Relaxed surfaces of ScZr7 (P-6m2)

Miller indices refer to the conventional cell with roughly a = 6.5 Å, c = 5.2 Å. A slab's termination, or an adsorbate's site, needn't be the most stable one. Unless it was free, the lattice is the bulk crystal's, which may come from another functional.

A (20-21) slab (5 Sc and 35 Zr atoms), relaxed in r2SCAN with the first 8 atoms held:
40
Lattice="6.5046 0 0 3.2523 11.7166 0 0 0 25.3031" pbc="T T F"
Zr 3.252 9.46 12.439
Zr 6.505 9.455 12.449
Zr 1.616 3.594 12.454
Zr 4.888 3.594 12.454
Zr 1.632 0.44 12.864
Zr 4.873 0.44 12.864
Sc 3.252 6.3 12.861
Zr 6.505 6.303 12.855
Zr 6.504 0.414 7.607
Zr 3.252 0.477 7.631
Zr 4.89 6.233 7.65
Zr 8.118 6.233 7.65
Sc 6.505 8.933 7.924
Zr 1.596 3.035 8.022
Zr 4.909 3.035 8.022
Zr 3.252 8.87 8.054
Zr 3.252 5.001 9.944
Zr 4.877 10.848 9.927
Zr 8.132 10.848 9.927
Zr 6.504 4.951 9.964
Sc 3.252 1.821 10.446
Zr 6.505 1.786 10.398
Zr 4.903 7.664 10.393
Zr 8.106 7.665 10.393
Zr 3.252 2.214 14.904
Zr 6.504 2.268 14.94
Zr 4.871 8.087 14.923
Zr 8.139 8.087 14.923
Sc 3.253 10.81 15.349
Zr 1.651 4.938 15.377
Zr 4.854 4.937 15.377
Zr 6.505 10.742 15.361
Zr 1.683 0.98 17.267
Zr 4.821 0.979 17.267
Zr 3.252 6.85 17.305
Zr 6.504 6.898 17.256
Zr 3.253 3.598 17.668
Zr 4.872 9.482 17.703
Zr 8.139 9.482 17.704
Sc 6.505 3.654 17.794

A (10-11) slab (3 Sc and 21 Zr atoms), relaxed in r2SCAN with the first 8 atoms held:
24
Lattice="6.5046 0 0 3.2523 7.6236 0 0 0 25.13" pbc="T T F"
Zr 3.252 3.466 11.296
Sc 6.505 3.461 11.3
Zr 3.252 6.579 11.933
Zr 6.505 6.588 11.925
Zr 1.62 1.378 13.2
Zr 4.884 1.378 13.2
Zr 4.869 4.494 13.834
Zr 8.14 4.494 13.834
Sc 3.252 7.504 7.621
Zr 6.505 7.393 7.67
Zr 6.505 3.2 8.128
Zr 3.252 3.054 8.2
Zr 4.914 5.52 9.46
Zr 8.095 5.52 9.46
Zr 1.647 1.07 9.941
Zr 4.858 1.07 9.941
Sc 6.505 6.903 15.111
Zr 3.252 6.894 15.168
Zr 3.252 2.467 15.676
Zr 6.505 2.471 15.723
Zr 4.89 4.891 16.963
Zr 8.119 4.891 16.963
Zr 1.658 0.548 17.433
Zr 4.847 0.548 17.433

A (21-31) slab (6 Sc and 42 Zr atoms), relaxed in r2SCAN with the first 18 atoms held:
48
Lattice="8.2883 0 0 3.8149 11.5457 0 0 0 26.7934" pbc="T T F"
Zr 3.492 5.703 11.434
Zr 5.407 11.473 11.426
Zr 1.912 3.02 12.083
Zr 3.815 8.801 12.076
Zr 7.328 1.692 12.4
Zr 9.243 7.452 12.411
Zr 7.639 4.785 13.07
Sc 9.551 10.557 13.065
Zr 4.775 3.446 13.393
Zr 6.675 9.222 13.401
Zr 3.184 0.774 14.043
Zr 5.096 6.539 14.05
Zr 2.223 5.211 14.366
Zr 4.138 10.97 14.378
Sc 8.92 2.53 15.032
Zr 10.822 8.304 15.037
Zr 6.044 1.195 15.367
Zr 7.959 6.965 15.36
Zr 9.323 10.212 7.835
Zr 5.545 1.686 8.348
Zr 7.531 7.698 8.297
Zr 2.873 0.277 8.576
Zr 4.807 6.178 8.668
Sc 3.109 3.419 9.14
Zr 4.977 9.12 9.176
Zr 10.384 7.92 9.518
Zr 8.573 2.082 9.593
Zr 8.839 5.26 10.149
Zr 10.924 11.002 10.146
Zr 5.972 3.962 10.428
Zr 7.966 9.781 10.473
Zr 4.403 1.296 11.108
Sc 6.393 7.056 11.138
Zr 6.377 4.278 16.045
Zr 8.305 10.026 16.078
Zr 3.498 2.969 16.302
Zr 5.395 8.715 16.283
Zr 1.964 0.262 16.88
Sc 3.883 6.048 17.081
Zr 9.253 4.793 17.293
Zr 11.276 10.504 17.295
Zr 7.718 2.133 17.877
Zr 9.485 7.909 17.901
Zr 4.802 0.819 18.179
Zr 6.905 6.467 18.161
Zr 5.102 3.737 18.798
Sc 6.653 9.747 18.818
Zr 2.367 2.298 19.033

A (11-21) slab (4 Sc and 28 Zr atoms), relaxed in r2SCAN with the first 16 atoms held:
32
Lattice="8.2883 0 0 0.6313 8.2643 0 0 0 24.6306" pbc="T T F"
Zr 7.328 0.398 10.248
Zr 1.912 1.762 10.256
Zr 3.492 4.523 10.264
Sc 6.367 5.899 10.256
Zr 4.775 1.865 11.63
Zr 7.639 3.242 11.635
Zr 0.954 5.989 11.63
Zr 3.815 7.379 11.625
Sc 0.631 0.585 13.004
Zr 2.223 3.347 12.996
Zr 5.096 4.712 13.004
Zr 6.675 7.472 13.012
Zr 3.507 0.674 14.378
Zr 6.367 2.064 14.373
Zr 7.959 4.814 14.378
Zr 2.534 6.192 14.383
Sc 3.061 2.897 7.602
Zr 0.141 1.479 7.723
Zr 4.734 5.685 7.709
Zr 7.528 7.028 7.659
Zr 4.495 0.204 8.9
Zr 5.939 3.108 8.927
Zr 0.561 4.316 8.922
Zr 2.112 7.203 8.87
Zr 5.414 6.408 15.738
Zr 0.871 2.267 15.752
Sc 3.898 3.498 15.798
Zr 8.393 7.597 15.76
Zr 5.256 0.9 16.945
Zr 6.831 3.705 16.93
Zr 1.334 5.122 16.941
Zr 2.975 7.848 16.926

A (10-11) slab (3 Sc and 21 Zr atoms), relaxed in r2SCAN with the first 8 atoms held:
24
Lattice="6.5046 0 0 3.2523 7.6236 0 0 0 25.1194" pbc="T T F"
Zr 1.62 1.378 11.296
Zr 4.884 1.378 11.296
Zr 4.869 4.494 11.93
Zr 8.14 4.494 11.93
Zr 3.252 6.927 13.187
Sc 6.505 6.922 13.191
Zr 3.252 2.425 13.816
Zr 6.505 2.417 13.824
Zr 4.841 5.356 7.68
Zr 8.168 5.356 7.68
Zr 1.631 0.931 8.182
Zr 4.873 0.931 8.182
Zr 3.252 3.41 9.44
Sc 6.505 3.428 9.428
Zr 6.505 6.605 9.944
Zr 3.252 6.606 9.984
Zr 4.91 4.803 15.158
Zr 8.099 4.803 15.158
Zr 1.595 0.372 15.67
Zr 4.909 0.372 15.67
Zr 6.505 2.814 16.93
Sc 3.252 2.779 17.03
Zr 3.252 6.114 17.405
Zr 6.505 6.092 17.431

A (10-12) slab (5 Sc and 35 Zr atoms), relaxed in r2SCAN with the first 16 atoms held:
40
Lattice="6.5046 0 0 0 12.3821 0 0 0 25.9086" pbc="T T F"
Zr 1.632 4.691 11.01
Zr 4.873 4.691 11.01
Zr 0 10.031 11.398
Zr 3.252 10.041 11.393
Sc 0 2.131 12.177
Zr 3.252 2.137 12.174
Zr 1.616 7.463 12.569
Zr 4.888 7.463 12.569
Zr 1.62 11.947 13.347
Zr 4.884 11.947 13.347
Zr 0 4.915 13.73
Zr 3.252 4.905 13.735
Zr 0 9.394 14.511
Sc 3.252 9.388 14.514
Zr 1.636 2.337 14.905
Zr 4.869 2.337 14.905
Sc 0 0.074 7.65
Zr 3.252 12.261 7.717
Zr 1.639 5.341 8.039
Zr 4.866 5.341 8.039
Zr 1.633 9.893 8.72
Zr 4.871 9.893 8.72
Zr 3.252 2.81 9.057
Zr 0 2.904 9.127
Zr 0 7.229 9.857
Sc 3.252 7.297 9.877
Zr 1.62 0.246 10.211
Zr 4.884 0.246 10.211
Zr 1.638 6.794 15.703
Zr 4.866 6.794 15.703
Zr 3.252 12.137 16.018
Zr 0 12.161 16.042
Zr 3.252 4.188 16.822
Sc 0 4.179 16.876
Zr 1.64 9.558 17.221
Zr 4.865 9.558 17.221
Zr 1.663 1.579 17.857
Zr 4.841 1.579 17.857
Zr 3.252 7.122 18.224
Zr 0 7.162 18.186

A (11-20) slab (4 Sc and 28 Zr atoms), relaxed in r2SCAN with the first 16 atoms held:
32
Lattice="5.1368 0 0 0 11.2663 0 0 0 26.3927" pbc="T T F"
Zr 2.568 0.944 10.752
Zr 0 2.82 10.768
Zr 2.568 6.578 10.772
Zr 0 8.453 10.756
Sc 0 0 12.388
Zr 2.568 3.755 12.388
Zr 0 5.626 12.388
Zr 2.568 9.377 12.388
Zr 2.568 0.944 14.024
Zr 0 2.82 14.008
Zr 2.568 6.578 14.005
Zr 0 8.453 14.02
Zr 2.568 3.744 15.64
Sc 0 5.633 15.64
Zr 2.568 9.389 15.64
Zr 0 11.26 15.64
Zr 0 8.637 7.648
Zr 2.568 0.806 7.665
Zr 0 2.93 7.677
Zr 2.568 6.454 7.657
Zr 2.568 3.813 9.191
Sc 0 5.632 9.157
Zr 2.568 9.423 9.179
Zr 0 11.223 9.171
Zr 2.568 0.955 17.221
Zr 0 2.829 17.219
Zr 2.568 6.598 17.236
Zr 0 8.407 17.215
Zr 2.568 9.166 18.732
Sc 0 0.177 18.832
Zr 2.568 3.563 18.753
Zr 0 5.782 18.775

A (21-30) slab (5 Sc and 35 Zr atoms), relaxed in r2SCAN with the first 16 atoms held:
40
Lattice="5.1368 0 0 0 17.2095 0 0 0 24.9444" pbc="T T F"
Sc 0 6.146 10.7
Zr 0 14.755 10.705
Zr 2.568 12.911 11.044
Zr 2.568 4.291 11.057
Zr 0 0.608 11.766
Zr 0 9.222 11.758
Zr 2.568 7.383 12.128
Zr 2.568 15.98 12.119
Zr 0 3.692 12.834
Sc 0 12.293 12.829
Zr 2.568 1.848 13.173
Zr 2.568 10.438 13.186
Zr 0 6.754 13.895
Zr 0 15.368 13.887
Zr 2.568 4.917 14.249
Zr 2.568 13.529 14.257
Zr 0 5.566 7.651
Zr 0 14.085 7.697
Zr 2.568 3.492 8.03
Zr 2.568 12.109 8.036
Sc 0 0.05 8.512
Zr 0 8.549 8.599
Zr 2.568 6.671 8.947
Zr 2.568 15.256 8.987
Zr 0 3.082 9.697
Zr 0 11.612 9.674
Zr 2.568 1.263 10.026
Zr 2.568 9.838 9.996
Zr 0 9.842 14.91
Sc 0 1.225 14.958
Zr 2.568 7.996 15.239
Zr 2.568 16.594 15.238
Zr 0 4.379 15.997
Zr 0 12.929 16.011
Zr 2.568 2.535 16.333
Zr 2.568 11.065 16.342
Zr 0 16.054 16.918
Sc 0 7.587 16.999
Zr 2.568 5.432 17.258
Zr 2.568 14.06 17.267

A (21-32) slab (7 Sc and 49 Zr atoms), relaxed in r2SCAN with the first 24 atoms held:
56
Lattice="8.2883 0 0 1.9211 13.854 0 0 0 25.9342" pbc="T T F"
Sc 5.105 2.346 10.778
Zr 1.921 9.268 10.782
Zr 2.229 3.697 11.043
Zr 7.349 10.631 11.053
Zr 8.938 6.401 11.599
Zr 5.745 13.324 11.593
Zr 0.961 0.819 11.871
Zr 6.065 7.737 11.878
Zr 7.657 3.514 12.421
Sc 4.473 10.446 12.417
Zr 4.797 4.877 12.692
Zr 9.886 11.797 12.682
Zr 6.385 0.647 13.238
Zr 3.193 7.57 13.232
Zr 3.513 1.983 13.517
Zr 8.618 8.919 13.51
Sc 1.921 4.692 14.057
Zr 7.026 11.614 14.061
Zr 7.334 6.043 14.322
Zr 4.165 12.977 14.331
Zr 0.64 1.816 14.871
Zr 5.754 8.747 14.877
Zr 6.065 3.165 15.149
Zr 2.882 10.083 15.156
Sc 2.023 13.712 7.596
Zr 5.076 6.741 7.692
Zr 5.521 1.276 7.956
Zr 2.457 8.136 7.972
Zr 3.941 4.03 8.501
Zr 9.08 10.943 8.541
Zr 1.088 5.411 8.662
Zr 6.17 12.362 8.653
Sc 7.706 8.092 9.126
Zr 2.639 1.146 9.202
Zr 7.948 2.456 9.434
Zr 4.731 9.351 9.42
Zr 6.482 5.21 9.931
Zr 3.307 12.178 9.947
Zr 8.679 13.46 10.232
Zr 3.555 6.509 10.31
Sc 9.543 12.832 15.607
Zr 4.43 5.864 15.658
Zr 4.69 0.268 15.981
Zr 1.53 7.197 15.976
Zr 3.2 3.05 16.518
Zr 8.315 10.011 16.483
Zr 8.524 4.323 16.759
Zr 5.362 11.293 16.759
Zr 1.817 0.084 17.292
Zr 7.221 1.456 17.383
Sc 6.981 7.026 17.372
Zr 4.032 8.385 17.364
Zr 5.505 4.188 17.978
Zr 2.369 11.187 17.954
Zr 2.819 5.616 18.225
Zr 7.973 12.568 18.216

A (11-22) slab (6 Sc and 42 Zr atoms), relaxed in r2SCAN:
48
Lattice="8.2883 0 0 0 11.2663 0 0 0 27.106" pbc="T T F"
Zr 0.24 6.62 7.744
Zr 4.451 8.213 7.686
Sc 3.063 11.145 8.487
Zr 7.193 3.974 8.599
Zr 7.331 9.293 8.621
Zr 3.199 5.651 8.658
Zr 6.015 1.013 9.549
Zr 1.764 2.841 9.585
Zr 6.066 6.601 9.617
Zr 1.949 8.392 9.551
Zr 4.804 9.483 10.442
Zr 4.722 3.757 10.489
Zr 0.593 11.239 10.5
Sc 0.656 5.604 10.596
Zr 3.458 0.939 11.384
Zr 7.606 2.843 11.464
Zr 3.541 6.598 11.582
Zr 7.669 8.45 11.567
Sc 6.353 0.028 12.521
Zr 2.231 3.722 12.543
Zr 6.362 5.622 12.606
Zr 2.223 9.399 12.576
Zr 0.957 0.953 13.512
Zr 5.084 2.82 13.548
Zr 0.937 6.586 13.594
Zr 5.098 8.454 13.558
Zr 7.959 3.765 14.53
Zr 3.82 11.255 14.5
Sc 3.829 5.661 14.585
Zr 7.951 9.355 14.563
Zr 6.641 0.965 15.524
Zr 2.513 2.817 15.539
Zr 2.577 8.476 15.642
Zr 6.724 6.572 15.722
Sc 1.238 11.237 16.51
Zr 1.301 5.605 16.606
Zr 5.461 9.39 16.617
Zr 5.378 3.85 16.664
Zr 4.116 0.968 17.489
Zr 0.13 8.474 17.521
Zr 8.233 2.759 17.554
Zr 4.167 6.646 17.557
Zr 6.983 0.017 18.448
Zr 2.851 3.66 18.485
Zr 2.989 9.608 18.507
Sc 7.119 5.511 18.619
Zr 1.653 0.987 19.362
Zr 5.731 2.58 19.42

A (21-31) slab (6 Sc and 42 Zr atoms), relaxed in r2SCAN with the first 18 atoms held:
48
Lattice="8.2883 0 0 3.8149 11.5457 0 0 0 26.7895" pbc="T T F"
Zr 7.328 1.692 11.422
Zr 9.243 7.452 11.434
Zr 7.639 4.785 12.092
Sc 9.551 10.557 12.087
Zr 4.775 3.446 12.415
Zr 6.675 9.222 12.423
Zr 3.184 0.774 13.065
Zr 5.096 6.539 13.072
Zr 2.223 5.211 13.389
Zr 4.138 10.97 13.401
Sc 8.92 2.53 14.054
Zr 10.822 8.304 14.059
Zr 6.044 1.195 14.39
Zr 7.959 6.965 14.382
Zr 6.367 4.293 15.032
Zr 8.279 10.058 15.039
Zr 3.507 2.944 15.367
Zr 5.407 8.73 15.356
Zr 2.878 0.389 7.832
Sc 3.032 3.599 8.233
Zr 4.922 9.446 8.284
Zr 8.635 2.004 8.587
Zr 10.476 7.855 8.66
Zr 10.725 10.861 9.155
Zr 8.868 5.132 9.254
Zr 7.806 9.751 9.513
Zr 6.079 3.818 9.608
Zr 4.486 1.248 10.143
Sc 6.332 7.01 10.076
Zr 3.43 5.73 10.457
Zr 5.346 11.489 10.497
Zr 1.902 3.016 11.064
Zr 3.806 8.811 11.078
Sc 3.832 6.051 16.004
Zr 1.928 0.263 16.073
Zr 9.229 4.705 16.315
Zr 11.093 10.467 16.296
Zr 7.725 1.974 16.926
Zr 9.611 7.725 17.018
Zr 4.88 0.766 17.275
Zr 6.703 6.537 17.278
Zr 5.175 3.905 17.839
Sc 6.987 9.652 18.01
Zr 2.237 2.548 18.221
Zr 4.231 8.274 18.179
Zr 4.208 11.426 18.694
Zr 2.517 5.542 18.769
Zr 8.079 4.101 19.044

A (10-13) slab (7 Sc and 49 Zr atoms), relaxed in r2SCAN with the first 24 atoms held:
56
Lattice="6.5046 0 0 3.2523 17.6629 0 0 0 25.9253" pbc="T T F"
Sc 3.252 6.884 10.778
Zr 6.505 6.89 10.777
Zr 6.505 14.827 11.048
Zr 3.252 14.817 11.052
Zr 1.632 4.186 11.599
Zr 4.873 4.186 11.599
Zr 4.869 12.117 11.872
Zr 8.14 12.117 11.872
Zr 3.252 1.5 12.415
Sc 6.505 1.494 12.417
Zr 3.252 9.438 12.687
Zr 6.505 9.427 12.69
Zr 4.873 16.459 13.237
Zr 8.137 16.459 13.237
Zr 1.616 6.727 13.511
Zr 4.888 6.727 13.511
Zr 3.252 13.774 14.053
Sc 6.505 13.767 14.055
Zr 3.252 4.037 14.328
Zr 6.505 4.048 14.325
Zr 4.884 11.069 14.875
Zr 8.125 11.069 14.875
Zr 1.636 1.337 15.149
Zr 4.869 1.337 15.149
Sc 6.505 0.084 7.655
Zr 6.505 17.524 7.715
Zr 3.252 8.001 7.95
Zr 6.505 7.983 7.965
Zr 4.893 15.076 8.451
Zr 8.116 15.076 8.451
Zr 1.64 5.377 8.672
Zr 4.865 5.377 8.672
Zr 3.252 12.311 9.231
Sc 6.505 12.267 9.154
Zr 3.252 2.553 9.438
Zr 6.505 2.641 9.519
Zr 4.859 9.582 9.996
Zr 8.15 9.582 9.996
Zr 4.868 17.588 10.231
Zr 8.141 17.588 10.231
Sc 3.252 8.34 15.616
Zr 6.505 8.319 15.686
Zr 6.505 16.274 15.908
Zr 3.252 16.294 15.952
Zr 1.649 5.681 16.439
Zr 4.856 5.681 16.439
Zr 4.91 13.595 16.707
Zr 8.099 13.595 16.707
Zr 3.252 2.856 17.25
Sc 6.505 2.88 17.308
Zr 3.252 10.825 17.497
Zr 6.505 10.831 17.519
Zr 1.661 0.186 17.95
Zr 4.843 0.186 17.95
Zr 1.66 8.323 18.2
Zr 4.845 8.323 18.2
